Relaxed structures: P-3m1 MgO2H2(0001) on F-43m CdTe(111)A

9 cells of MgO2H2(0001) on 4 of CdTe(111)A, with [2-1-10] along [10-1]; the film is strained by −1.4% and −1.4% in the plane and +0.8% along its normal. The learned potential PET-MAD placed the film on the substrate, for up to three pairs of terminations. DFT then relaxed up to 6 Å on each side of the interface, with the rest of the substrate held and the rest of the film rigid, and the same atoms of each slab alone.

The interface (24 Cd, 72 H, 36 Mg, 72 O and 24 Te atoms), relaxed in r2SCAN+rVV10:
228
Lattice="9.2304 0 0 -4.6152 7.9938 0 0 0 53.76" pbc="T T F"
Cd 4.575 2.646 6.769
Te 0.01 0.002 7.404
Te 4.629 0.021 7.633
Te 2.324 4 7.634
Te 6.877 3.972 7.577
Cd -0.046 5.311 8.644
Cd 2.152 1.244 8.658
Cd 7.095 1.246 8.652
Cd 4.617 5.52 8.653
Te 2.308 1.332 11.473
Te 6.923 1.332 11.473
Te 0 5.329 11.473
Te 4.615 5.329 11.473
Cd 0 2.665 12.415
Cd 4.615 2.665 12.415
Cd -2.308 6.662 12.415
Cd 2.308 6.662 12.415
Te 0 2.665 15.241
Te 4.615 2.665 15.241
Te -2.308 6.662 15.241
Te 2.308 6.662 15.241
Cd 0 0 16.183
Cd 4.615 0 16.183
Cd -2.308 3.997 16.183
Cd 2.308 3.997 16.183
Te 0 0 19.009
Te 4.615 0 19.009
Te -2.308 3.997 19.009
Te 2.308 3.997 19.009
Cd 2.308 1.332 19.951
Cd 6.923 1.332 19.951
Cd 0 5.329 19.951
Cd 4.615 5.329 19.951
Te 2.297 1.347 22.768
Te 6.91 1.345 22.77
Te -0.015 5.339 22.8
Te 4.602 5.344 22.767
Cd 4.605 2.68 23.701
Cd -2.329 6.681 23.749
Cd 2.305 6.677 23.745
Cd -0.008 2.661 23.753
Te -0.01 2.396 26.575
Te 4.608 2.69 26.562
Te -2.604 6.848 26.566
Te 2.544 6.824 26.565
Cd -0.024 7.79 26.746
Cd -2.119 4.146 26.751
Cd 2.109 4.125 26.784
H 1.461 1.048 29.084
H 7.707 1.004 29.082
H 4.526 1.245 29.087
H -0.068 3.6 29.081
H 3.34 3.565 29.106
H 5.852 3.649 29.094
H -1.621 6.376 29.086
H 1.567 6.426 29.087
H 4.544 6.381 29.089
O 1.496 1.049 30.041
O 4.562 1.05 30.024
O 7.654 1.036 30.037
O -0.051 3.7 30.032
O 3.059 3.693 30.013
O 6.089 3.707 30.019
O -1.577 6.367 30.042
O 1.494 6.379 30.039
O 4.564 6.358 30.046
Mg 1.494 4.594 31.024
Mg -0.045 1.926 31.09
Mg 3.027 1.923 31.103
Mg 6.113 1.924 31.061
Mg -1.583 4.595 31.06
Mg 4.571 4.601 31.122
Mg -3.124 7.259 31.056
Mg -0.045 7.256 31.069
Mg 3.034 7.259 31.089
O -0.04 0.15 32.141
O 3.032 0.147 32.13
O 6.102 0.159 32.125
O -1.594 2.822 32.119
O 1.498 2.833 32.12
O 4.576 2.811 32.15
O -3.115 5.483 32.132
O -0.038 5.475 32.113
O 3.019 5.472 32.129
H 0.018 0.103 33.099
H 2.963 0.11 33.087
H 6.104 0.236 33.083
H 4.643 2.749 33.106
H 7.56 2.811 33.076
H 1.519 2.925 33.076
H 0.029 5.421 33.069
H 2.933 5.437 33.085
H -3.087 5.558 33.089
H 4.506 0.99 33.718
H 7.712 1.02 33.716
H 1.484 1.115 33.717
H -0.099 3.656 33.717
H 3.117 3.674 33.718
H 6.088 3.78 33.717
H -1.501 6.337 33.718
H 4.514 6.323 33.717
H 1.481 6.446 33.717
O 1.494 1.04 34.675
O 4.571 1.04 34.675
O 7.648 1.04 34.675
O -0.044 3.705 34.675
O 3.033 3.705 34.675
O 6.11 3.705 34.675
O -1.582 6.369 34.675
O 1.495 6.369 34.675
O 4.571 6.369 34.675
Mg -0.044 1.929 35.724
Mg 3.033 1.929 35.724
Mg 6.11 1.929 35.724
Mg -1.582 4.593 35.724
Mg 1.495 4.593 35.724
Mg 4.571 4.593 35.724
Mg -3.121 7.258 35.724
Mg -0.044 7.258 35.724
Mg 3.033 7.258 35.724
O -0.044 0.152 36.773
O 3.033 0.152 36.773
O 6.11 0.152 36.773
O -1.582 2.817 36.773
O 1.495 2.817 36.773
O 4.571 2.817 36.773
O -3.121 5.481 36.773
O -0.044 5.481 36.773
O 3.033 5.481 36.773
H -0.043 0.152 37.738
H 3.034 0.152 37.738
H 6.11 0.152 37.738
H -1.582 2.817 37.738
H 1.495 2.817 37.738
H 4.572 2.817 37.738
H -3.12 5.481 37.738
H -0.043 5.481 37.738
H 3.033 5.481 37.738
H 1.495 1.04 38.322
H 4.572 1.04 38.322
H 7.649 1.04 38.322
H -0.043 3.705 38.322
H 3.033 3.705 38.322
H 6.11 3.705 38.322
H -1.582 6.37 38.322
H 1.495 6.37 38.322
H 4.572 6.37 38.322
O 1.494 1.04 39.286
O 4.571 1.04 39.286
O 7.648 1.04 39.286
O -0.044 3.705 39.286
O 3.033 3.705 39.286
O 6.11 3.705 39.286
O -1.582 6.369 39.286
O 1.495 6.369 39.286
O 4.571 6.369 39.286
Mg -0.044 1.929 40.336
Mg 3.033 1.929 40.336
Mg 6.11 1.929 40.336
Mg -1.582 4.593 40.336
Mg 1.495 4.593 40.336
Mg 4.571 4.593 40.336
Mg -3.121 7.258 40.336
Mg -0.044 7.258 40.336
Mg 3.033 7.258 40.336
O -0.044 0.152 41.385
O 3.033 0.152 41.385
O 6.11 0.152 41.385
O -1.582 2.817 41.385
O 1.495 2.817 41.385
O 4.571 2.817 41.385
O -3.121 5.481 41.385
O -0.044 5.481 41.385
O 3.033 5.481 41.385
H -0.043 0.152 42.349
H 3.034 0.152 42.349
H 6.11 0.152 42.349
H -1.582 2.817 42.349
H 1.495 2.817 42.349
H 4.572 2.817 42.349
H -3.12 5.481 42.349
H -0.043 5.481 42.349
H 3.033 5.481 42.349
H 1.492 1.039 42.976
H 4.568 1.039 42.976
H 7.645 1.039 42.976
H -0.047 3.703 42.976
H 3.03 3.703 42.976
H 6.107 3.703 42.976
H -1.585 6.368 42.976
H 1.492 6.368 42.976
H 4.568 6.368 42.976
O 1.498 1.036 43.935
O 4.574 1.036 43.935
O 7.651 1.036 43.935
O -0.041 3.7 43.935
O 3.036 3.7 43.935
O 6.113 3.7 43.935
O -1.579 6.365 43.935
O 1.498 6.365 43.935
O 4.574 6.365 43.935
Mg -0.042 1.925 44.991
Mg 3.035 1.925 44.991
Mg 6.111 1.925 44.991
Mg -1.581 4.589 44.991
Mg 1.496 4.589 44.991
Mg 4.573 4.589 44.991
Mg -3.119 7.254 44.991
Mg -0.042 7.254 44.991
Mg 3.035 7.254 44.991
O -0.042 0.148 46.025
O 3.035 0.148 46.025
O 6.112 0.148 46.025
O -1.58 2.812 46.025
O 1.496 2.812 46.025
O 4.573 2.812 46.025
O -3.119 5.477 46.025
O -0.042 5.477 46.025
O 3.035 5.477 46.025
H -0.036 0.146 46.98
H 3.041 0.146 46.98
H 6.117 0.146 46.98
H -1.575 2.81 46.98
H 1.502 2.81 46.98
H 4.579 2.81 46.98
H -3.113 5.475 46.98
H -0.036 5.475 46.98
H 3.041 5.475 46.98

The strained slab of P-3m1 MgO2H2(0001) alone (72 H, 36 Mg and 72 O atoms), relaxed in r2SCAN+rVV10:
180
Lattice="9.2304 0 0 -4.6152 7.9938 0 0 0 32" pbc="T T F"
H 1.496 1.041 7.047
H 4.573 1.041 7.047
H 7.65 1.041 7.047
H -0.042 3.705 7.047
H 3.035 3.705 7.047
H 6.112 3.705 7.047
H -1.58 6.37 7.047
H 1.496 6.37 7.047
H 4.573 6.37 7.047
O 1.495 1.044 8.001
O 4.572 1.044 8.001
O 7.649 1.044 8.002
O -0.043 3.708 8.001
O 3.033 3.708 8.001
O 6.11 3.708 8.001
O -1.582 6.373 8.001
O 1.495 6.373 8.002
O 4.572 6.373 8.002
Mg -0.043 1.932 9.043
Mg 3.033 1.932 9.043
Mg 6.11 1.932 9.043
Mg -1.582 4.596 9.043
Mg 1.495 4.596 9.043
Mg 4.572 4.596 9.043
Mg -3.12 7.261 9.043
Mg -0.043 7.261 9.043
Mg 3.033 7.261 9.043
O -0.043 0.155 10.095
O 3.033 0.155 10.095
O 6.11 0.155 10.095
O -1.582 2.82 10.095
O 1.495 2.82 10.095
O 4.572 2.82 10.095
O -3.12 5.484 10.095
O -0.043 5.484 10.095
O 3.033 5.484 10.095
H -0.043 0.155 11.055
H 3.034 0.155 11.055
H 6.111 0.155 11.055
H -1.581 2.82 11.055
H 1.496 2.82 11.055
H 4.572 2.82 11.055
H -3.12 5.484 11.055
H -0.043 5.484 11.055
H 3.034 5.484 11.055
H 1.496 1.043 11.683
H 4.573 1.043 11.683
H 7.65 1.043 11.683
H -0.042 3.707 11.683
H 3.034 3.707 11.683
H 6.111 3.707 11.683
H -1.581 6.372 11.683
H 1.496 6.372 11.683
H 4.573 6.372 11.683
O 1.496 1.042 12.643
O 4.573 1.042 12.643
O 7.65 1.042 12.643
O -0.042 3.707 12.643
O 3.035 3.707 12.643
O 6.112 3.707 12.643
O -1.581 6.372 12.643
O 1.496 6.372 12.643
O 4.573 6.372 12.643
Mg -0.042 1.931 13.693
Mg 3.035 1.931 13.693
Mg 6.112 1.931 13.693
Mg -1.58 4.595 13.693
Mg 1.496 4.595 13.693
Mg 4.573 4.595 13.693
Mg -3.119 7.26 13.693
Mg -0.042 7.26 13.693
Mg 3.035 7.26 13.693
O -0.042 0.154 14.742
O 3.035 0.154 14.742
O 6.112 0.154 14.742
O -1.58 2.819 14.742
O 1.496 2.819 14.742
O 4.573 2.819 14.742
O -3.119 5.483 14.742
O -0.042 5.483 14.742
O 3.035 5.483 14.742
H -0.042 0.154 15.706
H 3.035 0.154 15.706
H 6.112 0.154 15.706
H -1.58 2.819 15.706
H 1.497 2.819 15.706
H 4.574 2.819 15.706
H -3.118 5.483 15.706
H -0.041 5.483 15.706
H 3.035 5.483 15.706
H 1.497 1.042 16.291
H 4.574 1.042 16.291
H 7.65 1.042 16.291
H -0.042 3.707 16.291
H 3.035 3.707 16.291
H 6.112 3.707 16.291
H -1.58 6.372 16.291
H 1.497 6.372 16.291
H 4.574 6.372 16.291
O 1.496 1.042 17.255
O 4.573 1.042 17.255
O 7.65 1.042 17.255
O -0.042 3.707 17.255
O 3.035 3.707 17.255
O 6.112 3.707 17.255
O -1.581 6.372 17.255
O 1.496 6.372 17.255
O 4.573 6.372 17.255
Mg -0.042 1.931 18.304
Mg 3.035 1.931 18.304
Mg 6.112 1.931 18.304
Mg -1.58 4.595 18.304
Mg 1.496 4.595 18.304
Mg 4.573 4.595 18.304
Mg -3.119 7.26 18.304
Mg -0.042 7.26 18.304
Mg 3.035 7.26 18.304
O -0.042 0.154 19.354
O 3.035 0.154 19.354
O 6.112 0.154 19.354
O -1.58 2.819 19.354
O 1.496 2.819 19.354
O 4.573 2.819 19.354
O -3.119 5.483 19.354
O -0.042 5.483 19.354
O 3.035 5.483 19.354
H -0.042 0.154 20.318
H 3.035 0.154 20.318
H 6.112 0.154 20.318
H -1.58 2.819 20.318
H 1.497 2.819 20.318
H 4.574 2.819 20.318
H -3.118 5.483 20.318
H -0.041 5.483 20.318
H 3.035 5.483 20.318
H 1.493 1.041 20.945
H 4.57 1.041 20.945
H 7.647 1.041 20.945
H -0.045 3.705 20.945
H 3.032 3.705 20.945
H 6.109 3.705 20.945
H -1.583 6.37 20.945
H 1.493 6.37 20.945
H 4.57 6.37 20.945
O 1.499 1.038 21.903
O 4.576 1.038 21.903
O 7.653 1.038 21.903
O -0.039 3.702 21.903
O 3.038 3.702 21.903
O 6.115 3.702 21.903
O -1.577 6.367 21.903
O 1.499 6.367 21.903
O 4.576 6.367 21.903
Mg -0.04 1.927 22.959
Mg 3.036 1.927 22.959
Mg 6.113 1.927 22.959
Mg -1.579 4.591 22.959
Mg 1.498 4.591 22.959
Mg 4.575 4.591 22.959
Mg -3.117 7.256 22.959
Mg -0.04 7.256 22.959
Mg 3.036 7.256 22.959
O -0.04 0.15 23.994
O 3.037 0.15 23.994
O 6.113 0.15 23.994
O -1.579 2.814 23.994
O 1.498 2.814 23.994
O 4.575 2.814 23.994
O -3.117 5.479 23.994
O -0.04 5.479 23.994
O 3.037 5.479 23.994
H -0.035 0.148 24.948
H 3.042 0.148 24.948
H 6.119 0.148 24.948
H -1.573 2.812 24.948
H 1.504 2.812 24.948
H 4.581 2.812 24.948
H -3.111 5.477 24.948
H -0.034 5.477 24.948
H 3.042 5.477 24.948

The interface (24 Cd, 72 H, 36 Mg, 72 O and 24 Te atoms), relaxed in r2SCAN+rVV10:
228
Lattice="9.2304 0 0 -4.6152 7.9938 0 0 0 56" pbc="T T F"
Te 4.694 0.045 6.765
Te 9.175 0.044 6.765
Te 6.935 3.925 6.761
Cd 2.319 0.763 7.969
Cd 6.935 1.339 7.987
Cd -0.489 5.624 7.97
Cd 5.13 5.624 7.975
Te 2.308 1.342 10.724
Te 0.007 5.325 10.726
Te 4.607 5.325 10.727
Te 6.923 1.333 10.805
Cd 0 2.665 11.684
Cd 4.615 2.665 11.684
Cd -2.308 6.662 11.684
Cd 2.308 6.662 11.684
Te 0 2.665 14.51
Te 4.615 2.665 14.51
Te -2.308 6.662 14.51
Te 2.308 6.662 14.51
Cd 0 0 15.452
Cd 4.615 0 15.452
Cd -2.308 3.997 15.452
Cd 2.308 3.997 15.452
Te 0 0 18.278
Te 4.615 0 18.278
Te -2.308 3.997 18.278
Te 2.308 3.997 18.278
Cd 2.308 1.332 19.221
Cd 6.923 1.332 19.221
Cd 0 5.329 19.221
Cd 4.615 5.329 19.221
Te 2.308 1.332 22.047
Te 6.923 1.332 22.047
Te 0 5.329 22.047
Te 4.615 5.329 22.047
Cd 2.308 6.659 22.788
Cd 0.01 2.665 23.001
Cd -2.3 6.664 22.99
Cd 4.588 2.644 23.183
Te 2.45 6.742 25.528
Te 0.102 2.82 25.836
Te -2.117 6.63 25.823
Cd 0.165 0.077 25.898
Te 4.381 2.517 26.165
Cd 6.779 3.882 26.221
Cd 2.273 4.398 27.175
Cd 0.32 7.7 27.18
Te 0.81 5.755 29.07
H 7.5 1.841 31.34
H 1.36 1.881 31.322
H 4.461 1.867 31.329
H 6.022 4.527 31.338
H 2.819 4.604 31.339
H -1.681 7.131 31.331
H 4.387 7.195 31.329
H -0.188 4.57 31.364
H 1.428 7.13 31.367
O 1.363 1.865 32.277
O 4.445 1.867 32.284
O 7.514 1.861 32.295
O -0.176 4.532 32.319
O 2.89 4.536 32.29
O 5.987 4.527 32.292
O -1.709 7.183 32.285
O 1.375 7.191 32.32
O 4.434 7.197 32.284
Mg 1.365 0.086 33.317
Mg 4.444 0.085 33.32
Mg -0.175 2.752 33.325
Mg 2.9 2.755 33.319
Mg 5.979 2.752 33.342
Mg 4.438 5.418 33.315
Mg 7.518 0.087 33.352
Mg -1.711 5.416 33.355
Mg 1.363 5.419 33.37
O -0.168 0.977 34.38
O 2.903 0.975 34.367
O 5.975 0.977 34.392
O -1.713 3.634 34.395
O 1.365 3.631 34.392
O 4.436 3.644 34.373
O -3.257 6.307 34.377
O -0.179 6.313 34.406
O 2.913 6.303 34.404
H -0.169 1.02 35.34
H 2.941 0.959 35.326
H 4.418 3.685 35.332
H -3.293 6.286 35.337
H 5.94 0.948 35.352
H -1.675 3.617 35.355
H 1.337 3.588 35.351
H 2.972 6.287 35.363
H -0.186 6.363 35.365
H 1.399 1.831 35.977
H 7.482 1.846 35.977
H 4.449 1.901 35.977
H 2.856 4.518 35.977
H 6.007 4.502 35.977
H -0.162 4.568 35.977
H -1.75 7.178 35.977
H 1.405 7.161 35.977
H 4.452 7.239 35.977
O 1.366 1.863 36.937
O 4.442 1.863 36.937
O 7.519 1.863 36.937
O -0.173 4.527 36.937
O 2.904 4.527 36.937
O 5.981 4.527 36.937
O -1.711 7.192 36.937
O 1.365 7.192 36.937
O 4.442 7.192 36.937
Mg 1.366 0.087 37.986
Mg 4.442 0.087 37.986
Mg 7.519 0.087 37.986
Mg -0.173 2.751 37.986
Mg 2.904 2.751 37.986
Mg 5.981 2.751 37.986
Mg -1.711 5.416 37.986
Mg 1.366 5.416 37.986
Mg 4.442 5.416 37.986
O -0.173 0.975 39.036
O 2.904 0.975 39.036
O 5.981 0.975 39.036
O -1.711 3.639 39.036
O 1.366 3.639 39.036
O 4.442 3.639 39.036
O -3.25 6.304 39.036
O -0.173 6.304 39.036
O 2.904 6.304 39.036
H -0.172 0.975 40
H 2.905 0.975 40
H 5.981 0.975 40
H -1.711 3.639 40
H 1.366 3.639 40
H 4.443 3.639 40
H -3.249 6.304 40
H -0.172 6.304 40
H 2.904 6.304 40
H 1.366 1.863 40.584
H 4.443 1.863 40.584
H 7.52 1.863 40.584
H -0.172 4.528 40.584
H 2.904 4.528 40.584
H 5.981 4.528 40.584
H -1.711 7.192 40.584
H 1.366 7.192 40.584
H 4.443 7.192 40.584
O 1.366 1.863 41.548
O 4.442 1.863 41.548
O 7.519 1.863 41.548
O -0.173 4.527 41.548
O 2.904 4.527 41.548
O 5.981 4.527 41.548
O -1.711 7.192 41.548
O 1.365 7.192 41.548
O 4.442 7.192 41.548
Mg 1.366 0.087 42.598
Mg 4.442 0.087 42.598
Mg 7.519 0.087 42.598
Mg -0.173 2.751 42.598
Mg 2.904 2.751 42.598
Mg 5.981 2.751 42.598
Mg -1.711 5.416 42.598
Mg 1.366 5.416 42.598
Mg 4.442 5.416 42.598
O -0.173 0.975 43.647
O 2.904 0.975 43.647
O 5.981 0.975 43.647
O -1.711 3.639 43.647
O 1.366 3.639 43.647
O 4.442 3.639 43.647
O -3.25 6.304 43.647
O -0.173 6.304 43.647
O 2.904 6.304 43.647
H -0.172 0.975 44.611
H 2.905 0.975 44.611
H 5.981 0.975 44.611
H -1.711 3.639 44.611
H 1.366 3.639 44.611
H 4.443 3.639 44.611
H -3.249 6.304 44.611
H -0.172 6.304 44.611
H 2.904 6.304 44.611
H 1.363 1.861 45.238
H 4.439 1.861 45.238
H 7.516 1.861 45.238
H -0.176 4.526 45.238
H 2.901 4.526 45.238
H 5.978 4.526 45.238
H -1.714 7.191 45.238
H 1.363 7.191 45.238
H 4.439 7.191 45.238
O 1.369 1.858 46.197
O 4.446 1.858 46.197
O 7.522 1.858 46.197
O -0.17 4.523 46.197
O 2.907 4.523 46.197
O 5.984 4.523 46.197
O -1.708 7.187 46.197
O 1.369 7.187 46.197
O 4.446 7.187 46.197
Mg 1.367 0.083 47.253
Mg 4.444 0.083 47.253
Mg 7.521 0.083 47.253
Mg -0.171 2.747 47.253
Mg 2.906 2.747 47.253
Mg 5.983 2.747 47.253
Mg -1.71 5.412 47.253
Mg 1.367 5.412 47.253
Mg 4.444 5.412 47.253
O -0.171 0.97 48.287
O 2.906 0.97 48.287
O 5.983 0.97 48.287
O -1.709 3.635 48.287
O 1.367 3.635 48.287
O 4.444 3.635 48.287
O -3.248 6.3 48.287
O -0.171 6.3 48.287
O 2.906 6.3 48.287
H -0.165 0.968 49.242
H 2.912 0.968 49.242
H 5.988 0.968 49.242
H -1.704 3.633 49.242
H 1.373 3.633 49.242
H 4.45 3.633 49.242
H -3.242 6.298 49.242
H -0.165 6.298 49.242
H 2.912 6.298 49.242
